Relaxed surfaces of Sc2TiN3 (I4/mmm)

Miller indices refer to the conventional cell with roughly a = 3.1 Å, c = 13.2 Å. A slab's termination, or an adsorbate's site, needn't be the most stable one. Unless it was free, the lattice is the bulk crystal's, which may come from another functional.

A (001) slab (6 N, 4 Sc and 2 Ti atoms), relaxed in r2SCAN:
12
Lattice="3.1172 0 0 0 3.1172 0 0 0 25.823" pbc="T T F"
Sc 0 0 7.507
N 1.559 1.559 7.515
N 0 0 9.607
Ti 1.559 1.559 9.638
N 1.559 1.559 11.746
Sc 0 0 11.795
Sc 1.559 1.559 14.028
N 0 0 14.077
Ti 0 0 16.185
N 1.559 1.559 16.216
N 0 0 18.308
Sc 1.559 1.559 18.316

A (001) slab with N2Sc2 beyond the crystal's formula (5 N, 4 Sc and 1 Ti atoms), relaxed in r2SCAN:
10
Lattice="3.1172 0 0 0 3.1172 0 0 0 23.8174" pbc="T T F"
N 0 0 7.504
Sc 1.559 1.559 7.527
Sc 0 0 9.733
N 1.559 1.559 9.764
N 0 0 11.909
Ti 1.559 1.559 11.909
Sc 0 0 14.084
N 1.559 1.559 14.054
N 0 0 16.314
Sc 1.559 1.559 16.291

A (001) slab (6 N, 4 Sc and 2 Ti atoms), relaxed in RPBE:
12
Lattice="3.1497 0 0 0 3.1497 0 0 0 25.9264" pbc="T T F"
Sc 0 0 7.511
N 1.575 1.575 7.505
N 0 0 9.626
Ti 1.575 1.575 9.656
Sc 0 0 11.832
N 1.575 1.575 11.784
N 0 0 14.143
Sc 1.575 1.575 14.095
Ti 0 0 16.271
N 1.575 1.575 16.301
N 0 0 18.421
Sc 1.575 1.575 18.416

A (001) slab with N added as an adsorbate (25 N, 16 Sc and 8 Ti atoms), relaxed in RPBE with the first 32 atoms held:
49
Lattice="6.2994 0 0 0 6.2994 0 0 0 25.9264" pbc="T T F"
Sc 0 0 6.261
Sc 3.15 0 6.261
N 1.575 1.575 6.255
N 4.725 1.575 6.255
Sc 0 3.15 6.261
Sc 3.15 3.15 6.261
N 1.575 4.725 6.255
N 4.725 4.725 6.255
N 0 0 8.376
N 3.15 0 8.376
Ti 1.575 1.575 8.406
Ti 4.725 1.575 8.406
N 0 3.15 8.376
N 3.15 3.15 8.376
Ti 1.575 4.725 8.406
Ti 4.725 4.725 8.406
N 1.575 1.575 10.534
N 4.725 1.575 10.534
N 1.575 4.725 10.534
N 4.725 4.725 10.534
Sc 0 0 10.582
Sc 3.15 0 10.582
Sc 0 3.15 10.582
Sc 3.15 3.15 10.582
Sc 1.575 1.575 12.845
Sc 4.725 1.575 12.845
Sc 1.575 4.725 12.845
Sc 4.725 4.725 12.845
N 0 0 12.893
N 3.15 0 12.893
N 0 3.15 12.893
N 3.15 3.15 12.893
Ti 0 0 15.042
Ti 3.15 0 15.027
Ti 0 3.15 15.027
Ti 3.15 3.15 15.011
N 1.594 1.594 15.055
N 4.705 1.594 15.055
N 1.594 4.705 15.055
N 4.705 4.705 15.055
N 0 0 16.921
N 3.15 0 17.122
N 0 3.15 17.122
Sc 1.577 1.577 17.227
Sc 4.722 1.578 17.227
N 3.15 3.15 17.192
Sc 1.578 4.722 17.227
Sc 4.721 4.721 17.227
N 0.001 0.001 18.286

A (001) slab with O added as an adsorbate (24 N, 1 O, 16 Sc and 8 Ti atoms), relaxed in r2SCAN with the first 24 atoms held:
49
Lattice="6.2344 0 0 0 6.2344 0 0 0 25.823" pbc="T T F"
Sc 0 0 6.257
Sc 3.117 0 6.257
N 1.559 1.559 6.265
N 4.676 1.559 6.265
Sc 0 3.117 6.257
Sc 3.117 3.117 6.257
N 1.559 4.676 6.265
N 4.676 4.676 6.265
N 0 0 8.357
N 3.117 0 8.357
Ti 1.559 1.559 8.388
Ti 4.676 1.559 8.388
N 0 3.117 8.357
N 3.117 3.117 8.357
Ti 1.559 4.676 8.388
Ti 4.676 4.676 8.388
Sc 0 0 10.545
Sc 3.117 0 10.545
N 1.559 1.559 10.496
N 4.676 1.559 10.496
Sc 0 3.117 10.545
Sc 3.117 3.117 10.545
N 1.559 4.676 10.496
N 4.676 4.676 10.496
N 0 0 12.821
N 3.117 0 12.821
Sc 1.559 1.564 12.767
Sc 4.676 1.563 12.812
N 0.007 3.117 12.844
N 3.111 3.117 12.844
Sc 1.559 4.67 12.767
Sc 4.676 4.672 12.812
Ti 0.074 0 14.987
Ti 3.043 0 14.987
N 1.559 1.559 14.985
N 4.676 1.6 14.968
Ti 0.076 3.117 15.037
Ti 3.042 3.117 15.037
N 4.676 4.634 14.968
N 1.559 4.675 14.985
N 3.224 0 16.865
N 6.127 0 16.865
N 0 3.117 17.046
N 3.117 3.117 17.046
Sc 4.676 1.565 17.053
Sc 4.676 4.669 17.053
Sc 1.559 1.428 17.419
Sc 1.559 4.807 17.419
O 1.559 0 18.764

A (001) slab (24 N, 16 Sc and 8 Ti atoms), relaxed in r2SCAN with the first 24 atoms held:
48
Lattice="6.2344 0 0 0 6.2344 0 0 0 25.823" pbc="T T F"
Sc 0 0 6.257
Sc 3.117 0 6.257
N 1.559 1.559 6.265
N 4.676 1.559 6.265
Sc 0 3.117 6.257
Sc 3.117 3.117 6.257
N 1.559 4.676 6.265
N 4.676 4.676 6.265
N 0 0 8.357
N 3.117 0 8.357
Ti 1.559 1.559 8.388
Ti 4.676 1.559 8.388
N 0 3.117 8.357
N 3.117 3.117 8.357
Ti 1.559 4.676 8.388
Ti 4.676 4.676 8.388
Sc 0 0 10.545
Sc 3.117 0 10.545
N 1.559 1.559 10.496
N 4.676 1.559 10.496
Sc 0 3.117 10.545
Sc 3.117 3.117 10.545
N 1.559 4.676 10.496
N 4.676 4.676 10.496
N 0 0 12.827
N 3.117 0 12.827
Sc 1.559 1.559 12.779
Sc 4.676 1.558 12.779
N 0 3.117 12.827
N 3.117 3.117 12.827
Sc 1.559 4.676 12.779
Sc 4.676 4.676 12.779
Ti 0.001 0 14.93
Ti 3.116 0 14.93
Ti 0.002 3.117 14.928
Ti 3.116 3.117 14.928
N 1.559 1.558 14.963
N 4.676 1.559 14.963
N 1.559 4.676 14.963
N 4.676 4.675 14.963
N 0.001 0 17.051
N 3.116 0 17.051
Sc 1.559 1.559 17.061
Sc 4.676 1.559 17.059
N 0 3.117 17.05
N 3.117 3.117 17.05
Sc 1.559 4.676 17.061
Sc 4.676 4.675 17.059

A (110) slab (15 N, 10 Sc and 5 Ti atoms), relaxed in r2SCAN:
30
Lattice="4.4084 0 0 -2.2042 6.5818 0 0 0 23.7167" pbc="T T F"
N 0 2.082 7.43
N 2.204 4.5 7.43
Sc 2.204 2.147 7.462
Sc 0 4.435 7.462
N 2.204 0 7.565
Ti 0 0 7.689
N 2.204 2.139 9.618
N 0 4.443 9.618
N 0 0 9.676
Ti 2.204 0 9.672
Sc 0 2.195 9.667
Sc 2.204 4.387 9.667
Ti 0 0 11.858
N 2.204 0 11.858
N 0 2.142 11.858
Sc 2.204 2.17 11.858
Sc 0 4.412 11.858
N 2.204 4.44 11.858
N 0 0 14.04
Ti 2.204 0 14.044
N 2.204 2.139 14.099
Sc 0 2.195 14.05
N 0 4.443 14.099
Sc 2.204 4.387 14.05
Ti 0 0 16.028
N 2.204 0 16.152
N 0 2.082 16.287
Sc 2.204 2.147 16.255
Sc 0 4.435 16.255
N 2.204 4.5 16.287

A (116) slab (21 N, 14 Sc and 7 Ti atoms), relaxed in r2SCAN:
42
Lattice="4.4084 0 0 0 9.3299 0 0 0 27.3065" pbc="T T F"
Sc 0 3.134 7.64
N 2.204 3.206 7.66
N 0 1.573 9.016
Sc 2.204 1.532 9.055
N 0 4.515 9.107
Ti 2.204 4.44 9.214
N 2.204 6.039 10.46
Sc 0 6.062 10.535
Sc 0 0.09 10.607
N 2.204 0.099 10.614
N 2.204 3.03 10.602
Ti 0 3.039 10.675
N 0 7.761 12.015
Sc 2.204 7.754 11.979
N 0 1.493 12.149
N 0 4.581 12.067
Sc 2.204 4.602 12.145
Ti 2.204 1.512 12.17
Sc 0 6.222 13.611
Sc 0 3.021 13.696
N 2.204 3.009 13.655
N 2.204 6.234 13.651
Ti 0 9.286 13.653
N 2.204 9.286 13.653
Ti 2.204 7.731 15.137
Sc 2.204 4.641 15.162
N 0 4.662 15.24
N 0 7.75 15.157
N 0 1.482 15.291
Sc 2.204 1.489 15.328
Ti 0 6.204 16.632
N 2.204 6.214 16.704
N 2.204 9.144 16.692
Sc 0 9.153 16.699
Sc 0 3.181 16.771
N 2.204 3.204 16.847
Ti 2.204 4.803 18.092
N 0 4.728 18.199
N 0 7.671 18.291
Sc 2.204 7.712 18.252
N 2.204 6.037 19.646
Sc 0 6.109 19.667

A (112) slab (15 N, 10 Sc and 5 Ti atoms), relaxed in r2SCAN:
30
Lattice="4.4084 0 0 0 6.9411 0 0 0 24.6389" pbc="T T F"
Sc 0 4.422 7.482
N 2.204 4.498 7.472
N 0 6.232 8.296
Ti 2.204 6.2 8.426
N 2.204 1.255 8.832
Sc 0 1.289 8.89
Sc 2.204 3.408 9.414
N 0 3.485 9.399
Ti 0 5.53 10.324
N 2.204 5.517 10.281
N 0 0.631 10.917
Sc 2.204 0.677 10.98
Sc 0 2.787 11.595
N 2.204 2.821 11.599
N 0 4.841 12.319
Ti 2.204 4.841 12.319
Sc 0 6.895 13.044
N 2.204 6.861 13.04
N 0 2.111 13.722
Sc 2.204 2.064 13.659
Ti 0 4.153 14.315
N 2.204 4.165 14.358
N 0 6.197 15.24
Sc 2.204 6.274 15.225
Sc 0 1.453 15.749
N 2.204 1.486 15.807
Ti 2.204 3.482 16.213
N 0 3.451 16.343
N 2.204 5.184 17.167
Sc 0 5.26 17.157
